Relaxed crystal structures

Cu4MgO3 (Immm), relaxed in r2SCAN:
{"group": "Immm", "cell": {"a": 2.775, "b": 2.806, "c": 23.867}, "sites": [["Cu", "4i", 0, 0, 0.2184], ["Cu", "4i", 0, 0, 0.3715], ["Mg", "2b", 0, 0.5, 0.5], ["O", "2d", 0.5, 0, 0.5], ["O", "4i", 0, 0, 0.1317]]}

Cu4MgO3 (P-42c), relaxed in r2SCAN:
{"group": "P-42c", "cell": {"a": 6.108, "c": 5.778}, "sites": [["Mg", "2e", 0, 0, 0], ["O", "2f", 0.5, 0.5, 0], ["O", "4g", 0.2229, 0, 0.25], ["Cu", "8n", 0.3518, 0.2527, 0.1201]]}

Cu4MgO3 (C2/c), relaxed in r2SCAN:
{"group": "C2/c", "cell": {"a": 3.84, "b": 48.84, "c": 4.176, "beta": 91.52}, "sites": [["Cu", "4c", 0.25, 0.25, 0], ["Cu", "4e", 1, 0.5734, 0.25], ["Cu", "8f", 0.244, 0.1088, 0.5422], ["Cu", "8f", 0.2481, 0.3458, 0.0013], ["Cu", "8f", 0.2494, 0.2977, 0.4999], ["Mg", "4e", 1, 0.02, 0.25], ["Mg", "4e", 1, 0.463, 0.25], ["O", "4e", 1, 0.1311, 0.25], ["O", "4e", 1, 0.2266, 0.25], ["O", "4e", 1, 0.322, 0.25], ["O", "4e", 1, 0.4192, 0.25], ["O", "4e", 1, 0.5333, 0.25], ["O", "4e", 1, 0.9784, 0.25]]}

Cu4MgO3 (C2/c), relaxed in r2SCAN:
{"group": "C2/c", "cell": {"a": 4.073, "b": 45.61, "c": 4.167, "beta": 91.62}, "sites": [["Cu", "4c", 0.25, 0.25, 0], ["Cu", "8f", 0.2499, 0.2011, 0.5007], ["Cu", "8f", 0.2491, 0.1519, -0.0019], ["Cu", "8f", 0.3014, 0.1054, 0.4905], ["Cu", "4e", 0, 0.9312, 0.25], ["O", "4e", 0, 0.2261, 0.25], ["O", "4e", 0, 0.324, 0.25], ["O", "4e", 0, 0.128, 0.25], ["O", "4e", 0, 0.4236, 0.25], ["Mg", "4e", 0, 0.4747, 0.25], ["O", "4e", 0, 0.9759, 0.25], ["Mg", "4e", 0, 0.0223, 0.25], ["O", "4e", 0, 0.5223, 0.25]]}

Cu4MgO3 (Pm), relaxed in r2SCAN:
{"group": "Pm", "cell": {"a": 2.934, "b": 2.898, "c": 40.437, "beta": 91.38}, "sites": [["Cu", "1a", 0, 0, 0], ["Cu", "1a", 0.002, 0, 0.2606], ["Cu", "1a", 0.0144, 0, 0.621], ["Cu", "1a", 0.0243, 0, 0.3274], ["Cu", "1a", 0.0763, 0, 0.7473], ["Cu", "1a", 0.0989, 0, 0.874], ["Cu", "1a", 0.9577, 0, 0.1265], ["Cu", "1a", 0.9797, 0, 0.1937], ["Cu", "1b", 0.4689, 0.5, 0.1612], ["Cu", "1b", 0.4734, 0.5, 0.0631], ["Cu", "1b", 0.491, 0.5, 0.2276], ["Cu", "1b", 0.5133, 0.5, 0.2943], ["Cu", "1b", 0.535, 0.5, 0.3596], ["Cu", "1b", 0.5495, 0.5, 0.937], ["Cu", "1b", 0.5789, 0.5, 0.684], ["Cu", "1b", 0.6, 0.5, 0.8107], ["Mg", "1a", 0.052, 0, 0.411], ["Mg", "1a", 0.0873, 0, 0.5175], ["Mg", "1b", 0.5699, 0.5, 0.465], ["Mg", "1b", 0.6038, 0.5, 0.5709], ["O", "1a", 0.0702, 0, 0.4657], ["O", "1a", 0.1096, 0, 0.5709], ["O", "1a", 0.4461, 0, 0.0941], ["O", "1a", 0.4907, 0, 0.9686], ["O", "1a", 0.5095, 0, 0.0314], ["O", "1a", 0.5625, 0, 0.7159], ["O", "1a", 0.5646, 0, 0.6524], ["O", "1a", 0.5833, 0, 0.7788], ["O", "1a", 0.5897, 0, 0.8427], ["O", "1a", 0.6083, 0, 0.9055], ["O", "1b", 0.5528, 0.5, 0.4135], ["O", "1b", 0.5879, 0.5, 0.5186]]}

Cu4MgO3 (P-4m2), relaxed in r2SCAN:
{"group": "P-4m2", "cell": {"a": 2.917, "c": 40.504}, "sites": [["O", "2g", 0, 0.5, 0.0264], ["Mg", "2g", 0, 0.5, 0.9739], ["O", "2g", 0, 0.5, 0.9217], ["Mg", "2g", 0, 0.5, 0.0797], ["Cu", "2g", 0, 0.5, 0.87], ["O", "2e", 0, 0, 0.1613], ["Cu", "2g", 0, 0.5, 0.1926], ["O", "2e", 0, 0, 0.2242], ["Cu", "2g", 0, 0.5, 0.7443], ["O", "2e", 0, 0, 0.2872], ["Cu", "2g", 0, 0.5, 0.3188], ["O", "2e", 0, 0, 0.3496], ["Cu", "2g", 0, 0.5, 0.618], ["Cu", "2g", 0, 0.5, 0.4171], ["Cu", "2g", 0, 0.5, 0.5505], ["Cu", "2g", 0, 0.5, 0.4836]]}

Cu4MgO3 (Pmm2), relaxed in r2SCAN:
{"group": "Pmm2", "cell": {"a": 2.919, "b": 2.909, "c": 100.385}, "sites": [["O", "1b", 0, 0.5, 0], ["Mg", "1c", 0.5, 0, 0.9992], ["O", "1c", 0.5, 0, 0.021], ["Mg", "1b", 0, 0.5, 0.0209], ["O", "1b", 0, 0.5, 0.0423], ["Mg", "1c", 0.5, 0, 0.042], ["O", "1c", 0.5, 0, 0.0635], ["Mg", "1b", 0, 0.5, 0.0633], ["O", "1b", 0, 0.5, 0.0847], ["Mg", "1c", 0.5, 0, 0.0845], ["O", "1c", 0.5, 0, 0.1059], ["Mg", "1b", 0, 0.5, 0.1057], ["O", "1b", 0, 0.5, 0.1272], ["Mg", "1c", 0.5, 0, 0.1269], ["O", "1c", 0.5, 0, 0.1484], ["Mg", "1b", 0, 0.5, 0.1482], ["O", "1b", 0, 0.5, 0.1697], ["Mg", "1c", 0.5, 0, 0.1694], ["O", "1c", 0.5, 0, 0.1906], ["Mg", "1b", 0, 0.5, 0.191], ["Cu", "1c", 0.5, 0, 0.2113], ["Cu", "1b", 0, 0.5, 0.2367], ["Cu", "1c", 0.5, 0, 0.2622], ["Cu", "1b", 0, 0.5, 0.2878], ["Cu", "1c", 0.5, 0, 0.3132], ["Cu", "1b", 0, 0.5, 0.3389], ["Cu", "1c", 0.5, 0, 0.3643], ["Cu", "1b", 0, 0.5, 0.39], ["Cu", "1c", 0.5, 0, 0.4154], ["Cu", "1b", 0, 0.5, 0.4411], ["Cu", "1c", 0.5, 0, 0.4665], ["Cu", "1b", 0, 0.5, 0.4922], ["Cu", "1c", 0.5, 0, 0.5176], ["Cu", "1b", 0, 0.5, 0.5432], ["Cu", "1c", 0.5, 0, 0.5686], ["Cu", "1b", 0, 0.5, 0.5943], ["Cu", "1c", 0.5, 0, 0.6197], ["Cu", "1b", 0, 0.5, 0.6454], ["Cu", "1c", 0.5, 0, 0.6708], ["Cu", "1b", 0, 0.5, 0.6964], ["O", "1a", 0, 0, 0.2239], ["O", "1a", 0, 0, 0.2495], ["O", "1a", 0, 0, 0.275], ["O", "1a", 0, 0, 0.3005], ["O", "1a", 0, 0, 0.3261], ["O", "1a", 0, 0, 0.3516], ["O", "1a", 0, 0, 0.3771], ["O", "1a", 0, 0, 0.4027], ["O", "1a", 0, 0, 0.4282], ["O", "1a", 0, 0, 0.4538], ["O", "1a", 0, 0, 0.4793], ["O", "1a", 0, 0, 0.5049], ["O", "1a", 0, 0, 0.5304], ["O", "1a", 0, 0, 0.5559], ["O", "1a", 0, 0, 0.5815], ["O", "1a", 0, 0, 0.607], ["O", "1a", 0, 0, 0.6325], ["O", "1a", 0, 0, 0.6581], ["O", "1a", 0, 0, 0.6836], ["O", "1a", 0, 0, 0.7088], ["Cu", "1c", 0.5, 0, 0.7219], ["Cu", "1b", 0, 0.5, 0.7361], ["Cu", "1c", 0.5, 0, 0.7492], ["Cu", "1b", 0, 0.5, 0.7629], ["Cu", "1c", 0.5, 0, 0.7763], ["Cu", "1b", 0, 0.5, 0.7898], ["Cu", "1c", 0.5, 0, 0.8033], ["Cu", "1b", 0, 0.5, 0.8168], ["Cu", "1c", 0.5, 0, 0.8304], ["Cu", "1b", 0, 0.5, 0.8439], ["Cu", "1c", 0.5, 0, 0.8574], ["Cu", "1b", 0, 0.5, 0.8708], ["Cu", "1c", 0.5, 0, 0.8844], ["Cu", "1b", 0, 0.5, 0.8979], ["Cu", "1c", 0.5, 0, 0.9114], ["Cu", "1b", 0, 0.5, 0.9249], ["Cu", "1c", 0.5, 0, 0.9384], ["Cu", "1b", 0, 0.5, 0.9519], ["Cu", "1c", 0.5, 0, 0.9653], ["Cu", "1b", 0, 0.5, 0.9784]]}

Cu4MgO3 (P2/c), relaxed in r2SCAN:
{"group": "P2/n", "cell": {"a": 4.158, "b": 54.919, "c": 4.192, "beta": 89.25}, "sites": [["Cu", "2a", 0, 0, 0], ["Cu", "4g", 0.5, 0.0398, 0], ["Cu", "4g", 0, 0.0796, 0], ["Cu", "4g", 0.5, 0.1193, 0], ["Cu", "4g", 0, 0.1591, 0], ["Cu", "4g", 0.5, 0.1989, 0], ["Cu", "4g", -0.0001, 0.2387, 0], ["Cu", "4g", 0.4998, 0.2784, -0.0009], ["Cu", "4g", 0.001, 0.3185, -0.0018], ["Cu", "4g", 0.5517, 0.356, 0.0102], ["Cu", "2f", 0.25, 0.386, 0.75], ["O", "2e", 0.25, 0.0197, 0.25], ["O", "2e", 0.75, 0.0599, 0.75], ["O", "2e", 0.25, 0.0992, 0.25], ["O", "2e", 0.75, 0.1395, 0.75], ["O", "2e", 0.25, 0.1788, 0.25], ["O", "2e", 0.75, 0.219, 0.75], ["O", "2e", 0.25, 0.2584, 0.25], ["O", "2e", 0.75, 0.2986, 0.75], ["O", "2e", 0.25, 0.3381, 0.25], ["O", "2e", 0.75, 0.3795, 0.75], ["Mg", "2e", 0.75, 0.4207, 0.75], ["Mg", "2e", 0.25, 0.4242, 0.25], ["O", "2f", 0.25, 0.4225, 0.75], ["O", "2f", 0.75, 0.4235, 0.25], ["O", "2e", 0.75, 0.4614, 0.75], ["O", "2e", 0.25, 0.4616, 0.25], ["Mg", "2f", 0.25, 0.4619, 0.75], ["Mg", "2f", 0.75, 0.4613, 0.25], ["Mg", "2e", 0.25, 0.5002, 0.25], ["O", "2f", 0.75, 0.5, 0.25]]}

Cu4MgO3 (P2), relaxed in r2SCAN:
{"group": "P2", "cell": {"a": 9.701, "b": 4.059, "c": 10.403, "beta": 83.75}, "sites": [["Mg", "2e", 0.1382, 0, 0.0523], ["Mg", "2e", 0.0302, 0.5197, 0.853], ["O", "2e", 0.1445, 0.491, 0.0133], ["O", "2e", 0.0693, 0.0229, 0.8699], ["O", "2e", 0.1365, 0.7753, 0.2358], ["O", "1c", 0.5, 0.7639, 0], ["O", "1b", 0, 0.3135, 0.5], ["O", "2e", 0.4415, 0.2842, 0.2917], ["O", "2e", 0.2993, 0.8148, 0.582], ["Cu", "2e", 0.3326, 0.5534, 1.0037], ["Cu", "2e", 0.1902, 0.9738, 0.7233], ["Cu", "2e", 0.2874, 0.5426, 0.271], ["Cu", "2e", 0.0747, 0.0328, 0.3719], ["Cu", "2e", 0.4733, 0.029, 0.1453], ["Cu", "2e", 0.8469, 0.5525, 0.4619], ["Cu", "2e", 0.4284, 0.5493, 0.6459], ["Cu", "2e", 0.3692, 0.0528, 0.4377]]}

Cu4MgO3 (P21/m), relaxed in r2SCAN:
{"group": "P2_1/m", "cell": {"a": 3.169, "b": 3.958, "c": 39.74, "beta": 90.82}, "sites": [["Cu", "2e", 0.0042, 0.25, 0.0231], ["Cu", "2e", 0.0233, 0.25, 0.1154], ["Cu", "2e", 0.4801, 0.25, 0.8802], ["Cu", "2e", 0.4957, 0.25, 0.9762], ["Cu", "2e", 0.5133, 0.25, 0.0702], ["Cu", "2e", 0.5321, 0.25, 0.1645], ["Cu", "2e", 0.619, 0.25, 0.2414], ["Cu", "2e", 0.6486, 0.25, 0.4017], ["Cu", "2e", 0.6625, 0.25, 0.4794], ["Cu", "2e", 0.6914, 0.25, 0.6394], ["Cu", "2e", 0.7057, 0.25, 0.7171], ["Cu", "2e", 0.9875, 0.25, 0.9288], ["Mg", "2e", 0.8464, 0.25, 0.3217], ["Mg", "2e", 0.8894, 0.25, 0.5594], ["Mg", "2e", 0.9542, 0.25, 0.7968], ["O", "2e", 0.0556, 0.25, 0.6783], ["O", "2e", 0.3515, 0.25, 0.2853], ["O", "2e", 0.3643, 0.25, 0.3581], ["O", "2e", 0.3941, 0.25, 0.523], ["O", "2e", 0.4071, 0.25, 0.5958], ["O", "2e", 0.4403, 0.25, 0.7607], ["O", "2e", 0.4745, 0.25, 0.8321], ["O", "2e", 0.9817, 0.25, 0.2026], ["O", "2e", 1.0126, 0.25, 0.4406]]}

Cu4MgO3 (Pm), relaxed in r2SCAN:
{"group": "Pm", "cell": {"a": 5.831, "b": 2.916, "c": 40.06, "beta": 90.47}, "sites": [["Cu", "1a", 0, 0, 0], ["Cu", "1a", 0.0002, 0, 0.7444], ["Cu", "1a", 0.002, 0, 0.8723], ["Cu", "1a", 0.0071, 0, 0.0992], ["Cu", "1a", 0.0109, 0, 0.1664], ["Cu", "1a", 0.0147, 0, 0.2339], ["Cu", "1a", 0.0184, 0, 0.3], ["Cu", "1a", 0.0719, 0, 0.6174], ["Cu", "1a", 0.5, 0, 0], ["Cu", "1a", 0.5022, 0, 0.6174], ["Cu", "1a", 0.5021, 0, 0.8723], ["Cu", "1a", 0.5071, 0, 0.0992], ["Cu", "1a", 0.5066, 0, 0.7443], ["Cu", "1a", 0.5109, 0, 0.1664], ["Cu", "1a", 0.5147, 0, 0.2339], ["Cu", "1a", 0.5185, 0, 0.3], ["Cu", "1b", 0.2443, 0.5, 0.9362], ["Cu", "1b", 0.2551, 0.5, 0.0641], ["Cu", "1b", 0.2589, 0.5, 0.1321], ["Cu", "1b", 0.259, 0.5, 0.8085], ["Cu", "1b", 0.2627, 0.5, 0.1997], ["Cu", "1b", 0.2665, 0.5, 0.2671], ["Cu", "1b", 0.2712, 0.5, 0.6831], ["Cu", "1b", 0.2836, 0.5, 0.5722], ["Cu", "1b", 0.7443, 0.5, 0.9362], ["Cu", "1b", 0.7551, 0.5, 0.0641], ["Cu", "1b", 0.7589, 0.5, 0.1321], ["Cu", "1b", 0.7592, 0.5, 0.8082], ["Cu", "1b", 0.7627, 0.5, 0.1997], ["Cu", "1b", 0.7665, 0.5, 0.267], ["Cu", "1b", 0.7734, 0.5, 0.6776], ["Cu", "1b", 0.7834, 0.5, 0.5701], ["Mg", "1a", 0.0246, 0, 0.4073], ["Mg", "1a", 0.03, 0, 0.515], ["Mg", "1a", 0.5239, 0, 0.4073], ["Mg", "1a", 0.5307, 0, 0.515], ["Mg", "1b", 0.2712, 0.5, 0.3532], ["Mg", "1b", 0.2773, 0.5, 0.4609], ["Mg", "1b", 0.7712, 0.5, 0.3532], ["Mg", "1b", 0.7773, 0.5, 0.4606], ["O", "1a", 0.0171, 0, 0.5693], ["O", "1a", 0.0211, 0, 0.3521], ["O", "1a", 0.028, 0, 0.4587], ["O", "1a", 0.2493, 0, 0.7142], ["O", "1a", 0.2488, 0, 0.9683], ["O", "1a", 0.2509, 0, 0.8406], ["O", "1a", 0.2526, 0, 0.0312], ["O", "1a", 0.253, 0, 0.7765], ["O", "1a", 0.2533, 0, 0.904], ["O", "1a", 0.2893, 0, 0.6521], ["O", "1a", 0.5213, 0, 0.3521], ["O", "1a", 0.5264, 0, 0.4588], ["O", "1a", 0.5497, 0, 0.5691], ["O", "1a", 0.7488, 0, 0.9683], ["O", "1a", 0.7507, 0, 0.7105], ["O", "1a", 0.7508, 0, 0.8404], ["O", "1a", 0.7526, 0, 0.0312], ["O", "1a", 0.7532, 0, 0.904], ["O", "1a", 0.7537, 0, 0.7759], ["O", "1a", 0.7887, 0, 0.6446], ["O", "1b", 0.2742, 0.5, 0.405], ["O", "1b", 0.2802, 0.5, 0.5128], ["O", "1b", 0.7741, 0.5, 0.4051], ["O", "1b", 0.7802, 0.5, 0.5116]]}
